Relaxed structures: Pna21 ZnGeN2(100) on P-3m1 Hf2N2S(0001)

2 cells of ZnGeN2(100) on 6 of Hf2N2S(0001), with [010] along [1-100]; the film is strained by +3.4% and −3.7% in the plane and +0.7% along its normal. The learned potential PET-MAD placed the film on the substrate, for up to three pairs of terminations. DFT then relaxed up to 6 Å on each side of the interface, with the rest of the substrate held and the rest of the film rigid, and the same atoms of each slab alone.

The interface (28 Ge, 48 Hf, 104 N, 24 S and 28 Zn atoms), relaxed in r2SCAN+rVV10:
232
Lattice="0 6.1848 0 -10.7124 0 0 0 0 57.6" pbc="T T F"
N -7.142 2.063 7.107
N -3.571 2.063 7.107
N -0.001 2.063 7.107
N -8.928 5.155 7.107
N -5.357 5.155 7.107
N -1.786 5.155 7.107
Hf -8.928 1.032 7.64
Hf -5.357 1.032 7.64
Hf -1.786 1.032 7.64
Hf -7.142 4.124 7.64
Hf -3.571 4.124 7.64
Hf -0.001 4.124 7.64
S -10.711 0.003 9.534
S -7.14 0.003 9.534
S -3.57 0.003 9.534
S -8.926 3.095 9.534
S -5.355 3.095 9.534
S -1.784 3.095 9.534
Hf -7.143 2.062 11.419
Hf -3.572 2.062 11.419
Hf -0.001 2.062 11.419
Hf -8.928 5.154 11.419
Hf -5.357 5.154 11.419
Hf -1.787 5.154 11.419
N -8.927 1.031 11.869
N -5.356 1.031 11.869
N -1.785 1.031 11.869
N -7.142 4.123 11.869
N -3.571 4.123 11.869
N 0 4.123 11.869
N -7.142 2.062 13.589
N -3.571 2.062 13.589
N 0 2.062 13.589
N -8.927 5.154 13.589
N -5.356 5.154 13.589
N -1.785 5.154 13.589
Hf -8.927 1.031 14.034
Hf -5.356 1.031 14.034
Hf -1.785 1.031 14.034
Hf -7.142 4.123 14.034
Hf -3.571 4.123 14.034
Hf 0 4.123 14.034
S -7.142 0 15.926
S -3.571 0 15.926
S 0 0 15.926
S -8.927 3.092 15.926
S -5.356 3.092 15.926
S -1.785 3.092 15.926
Hf -7.142 2.062 17.818
Hf -3.571 2.062 17.818
Hf 0 2.062 17.818
Hf -8.927 5.154 17.818
Hf -5.356 5.154 17.818
Hf -1.785 5.154 17.818
N -8.927 1.031 18.263
N -5.356 1.031 18.263
N -1.785 1.031 18.263
N -7.142 4.123 18.263
N -3.571 4.123 18.263
N 0 4.123 18.263
N -7.142 2.062 19.983
N -3.571 2.062 19.983
N 0 2.062 19.983
N -8.927 5.154 19.983
N -5.356 5.154 19.983
N -1.785 5.154 19.983
Hf -8.927 1.031 20.428
Hf -5.356 1.031 20.428
Hf -1.785 1.031 20.428
Hf -7.142 4.123 20.428
Hf -3.571 4.123 20.428
Hf 0 4.123 20.428
S -7.142 0 22.32
S -3.571 0 22.32
S 0 0 22.32
S -8.927 3.092 22.32
S -5.356 3.092 22.32
S -1.785 3.092 22.32
Hf -7.142 2.062 24.212
Hf -3.571 2.062 24.212
Hf 0 2.062 24.212
Hf -8.927 5.154 24.212
Hf -5.356 5.154 24.212
Hf -1.785 5.154 24.212
N -8.927 1.031 24.657
N -5.356 1.031 24.657
N -1.785 1.031 24.657
N -7.142 4.123 24.657
N -3.571 4.123 24.657
N 0 4.123 24.657
N -7.154 2.049 26.375
N -3.539 2.053 26.386
N -0.025 2.083 26.394
N -8.904 5.15 26.363
N -1.793 5.121 26.384
N -5.366 5.183 26.38
Hf -8.945 1.024 26.815
Hf -1.78 0.99 26.818
Hf -5.346 1.053 26.823
Hf -10.691 4.138 26.809
Hf -7.128 4.103 26.82
Hf -3.599 4.119 26.83
S -5.351 3.096 28.582
S -10.667 6.173 28.58
S -8.976 3.159 28.742
S -3.534 0.003 28.753
S -7.231 0.086 28.796
S -1.903 3.161 28.972
Hf -0.006 1.842 30.311
Hf -5.424 5.066 30.275
Hf -8.769 5.051 30.72
Hf -3.402 1.868 30.934
N -1.567 0.755 30.992
Hf -7.117 1.921 30.994
N -6.987 4.003 30.994
Hf -1.865 4.972 30.98
N -9.111 0.935 31.091
N -5.25 0.929 31.194
N -3.966 4.001 31.292
N -10.626 4.166 31.416
N -7.568 1.649 33.042
N -2.839 1.728 33.028
Zn -9.637 1.569 33.091
Ge -4.378 4.565 33.105
N -8.323 4.904 33.076
N -2.517 4.939 33.126
Ge -10.156 4.679 33.216
Zn -4.827 1.492 33.261
Ge -7.29 0.051 33.896
N -0.081 0.103 33.881
Ge -1.961 0.326 33.894
N -5.403 5.939 33.895
Zn -1.928 3.203 34.004
Zn -7.283 3.345 33.973
N -10.584 3.142 34.117
N -5.202 3.239 34.099
N -7.881 0.146 35.68
N -2.534 0.21 35.686
Zn -4.586 0.041 35.778
Zn -9.956 0.091 35.77
N -8.084 3.103 35.873
N -2.722 3.133 35.898
Ge -9.961 3.151 35.872
Ge -4.603 3.161 35.855
N -5.402 1.679 36.619
Ge -7.287 1.621 36.654
Ge -1.934 1.652 36.683
N -0.049 1.696 36.664
Zn -7.277 4.721 36.737
Zn -1.916 4.766 36.714
N -10.565 4.643 36.801
N -5.218 4.622 36.821
N -7.884 1.55 38.433
N -2.527 1.55 38.433
Zn -9.955 1.633 38.512
Zn -4.599 1.633 38.512
Ge -9.963 4.726 38.565
Ge -4.607 4.726 38.565
N -8.08 4.808 38.608
N -2.724 4.808 38.608
N -5.4 0.007 39.368
N -0.044 0.007 39.368
Ge -7.283 0.086 39.411
Ge -1.927 0.086 39.411
Zn -7.279 3.179 39.464
Zn -1.923 3.179 39.464
N -10.564 3.262 39.542
N -5.207 3.262 39.542
N -7.883 0.17 41.171
N -2.526 0.17 41.171
Zn -9.955 0.086 41.25
Zn -4.599 0.086 41.25
N -8.08 3.099 41.345
N -2.724 3.099 41.345
Ge -9.963 3.177 41.302
Ge -4.606 3.177 41.302
Ge -7.284 1.636 42.148
Ge -1.928 1.636 42.148
N -5.401 1.714 42.106
N -0.044 1.714 42.106
Zn -7.277 4.726 42.201
Zn -1.921 4.726 42.201
N -10.561 4.643 42.279
N -5.205 4.643 42.279
N -7.884 1.55 43.908
N -2.527 1.55 43.908
Zn -9.955 1.633 43.987
Zn -4.599 1.633 43.987
Ge -9.963 4.726 44.04
Ge -4.607 4.726 44.04
N -8.08 4.808 44.082
N -2.724 4.808 44.082
N -5.4 0.007 44.843
N -0.044 0.007 44.843
Ge -7.283 0.086 44.885
Ge -1.927 0.086 44.885
Zn -7.279 3.179 44.939
Zn -1.923 3.179 44.939
N -10.564 3.262 45.016
N -5.207 3.262 45.016
Zn -9.963 0.083 46.737
Zn -4.606 0.083 46.737
N -7.891 0.164 46.65
N -2.535 0.164 46.65
N -8.093 3.112 46.817
N -2.737 3.112 46.817
Ge -9.986 3.19 46.789
Ge -4.629 3.19 46.789
Ge -7.271 1.652 47.566
N -5.408 1.71 47.562
Ge -1.915 1.652 47.566
N -0.052 1.71 47.562
Zn -7.24 4.709 47.623
Zn -1.883 4.709 47.623
N -10.544 4.658 47.768
N -5.188 4.658 47.768
N -7.908 1.55 49.372
N -2.552 1.55 49.372
Zn -9.949 1.655 49.568
Zn -4.592 1.655 49.568
Ge -10.007 4.63 49.62
Ge -4.651 4.63 49.62
N -8.106 4.739 49.666
N -2.749 4.739 49.666
Ge -7.151 0.031 49.999
Ge -1.794 0.031 49.999
N -5.419 0.002 50.25
N -0.062 0.002 50.25
Zn -7.056 3.155 50.216
Zn -1.7 3.155 50.216
N -10.564 3.205 50.509
N -5.207 3.205 50.509

The strained slab of Pna21 ZnGeN2(100) alone (28 Ge, 56 N and 28 Zn atoms), relaxed in r2SCAN+rVV10:
112
Lattice="0 6.1848 0 -10.7124 0 0 0 0 30.72" pbc="T T F"
N -7.881 1.593 6.569
N -2.525 1.593 6.569
N -8.092 4.788 6.849
N -2.736 4.788 6.849
Zn -9.738 1.641 6.877
Zn -4.381 1.641 6.877
Ge -9.829 4.765 7.069
Ge -4.472 4.765 7.069
N -5.424 0.052 7.445
N -0.068 0.052 7.445
Ge -7.326 0.164 7.461
Ge -1.97 0.164 7.461
Zn -7.262 3.14 7.512
Zn -1.905 3.14 7.512
N -10.586 3.25 7.721
N -5.23 3.25 7.721
N -7.858 0.137 9.323
N -2.502 0.137 9.323
Zn -9.907 0.087 9.461
Zn -4.551 0.087 9.461
Ge -9.939 3.147 9.514
N -8.08 3.084 9.526
Ge -4.583 3.147 9.514
N -2.724 3.084 9.526
Ge -7.295 1.605 10.293
Ge -1.939 1.605 10.293
N -5.404 1.685 10.268
N -0.048 1.685 10.268
Zn -7.273 4.71 10.344
Zn -1.916 4.71 10.344
N -10.559 4.631 10.435
N -5.203 4.631 10.435
N -7.876 1.533 12.068
N -2.52 1.533 12.068
Zn -9.947 1.616 12.147
Zn -4.591 1.616 12.147
Ge -9.956 4.709 12.2
Ge -4.599 4.709 12.2
N -8.072 4.79 12.243
N -2.716 4.79 12.243
Ge -7.276 0.069 13.046
Ge -1.919 0.069 13.046
N -5.392 6.174 13.003
N -0.036 6.174 13.003
Zn -7.271 3.162 13.099
Zn -1.915 3.162 13.099
N -10.556 3.245 13.177
N -5.2 3.245 13.177
N -7.875 0.153 14.806
N -2.519 0.153 14.806
Zn -9.947 0.069 14.885
Zn -4.591 0.069 14.885
Ge -9.955 3.16 14.937
Ge -4.599 3.16 14.937
N -8.072 3.081 14.98
N -2.716 3.081 14.98
N -5.393 1.696 15.741
N -0.037 1.696 15.741
Ge -7.276 1.618 15.783
Ge -1.92 1.618 15.783
Zn -7.269 4.709 15.836
Zn -1.913 4.709 15.836
N -10.553 4.625 15.914
N -5.197 4.625 15.914
N -7.876 1.533 17.543
N -2.52 1.533 17.543
Zn -9.947 1.616 17.622
Zn -4.591 1.616 17.622
Ge -9.956 4.709 17.675
Ge -4.599 4.709 17.675
N -8.072 4.79 17.717
N -2.716 4.79 17.717
Ge -7.276 0.069 18.52
Ge -1.919 0.069 18.52
N -5.392 6.174 18.477
N -0.036 6.174 18.477
Zn -7.271 3.162 18.574
Zn -1.915 3.162 18.574
N -10.556 3.245 18.651
N -5.2 3.245 18.651
N -7.883 0.147 20.285
N -2.527 0.147 20.285
Zn -9.955 0.066 20.372
Zn -4.599 0.066 20.372
Ge -9.978 3.173 20.424
Ge -4.622 3.173 20.424
N -8.085 3.095 20.452
N -2.729 3.095 20.452
Ge -7.263 1.635 21.201
Ge -1.907 1.635 21.201
N -5.401 1.693 21.197
N -0.044 1.693 21.197
Zn -7.232 4.692 21.258
Zn -1.876 4.692 21.258
N -10.536 4.641 21.402
N -5.18 4.641 21.402
N -7.9 1.533 23.007
N -2.544 1.533 23.007
Zn -9.941 1.637 23.202
Zn -4.585 1.637 23.202
Ge -10 4.613 23.255
Ge -4.643 4.613 23.255
N -8.098 4.722 23.3
N -2.742 4.722 23.3
Ge -7.143 0.014 23.634
Ge -1.787 0.014 23.634
Zn -7.049 3.138 23.85
Zn -1.692 3.138 23.85
N -5.411 6.17 23.884
N -0.055 6.17 23.884
N -10.556 3.187 24.144
N -5.2 3.187 24.144
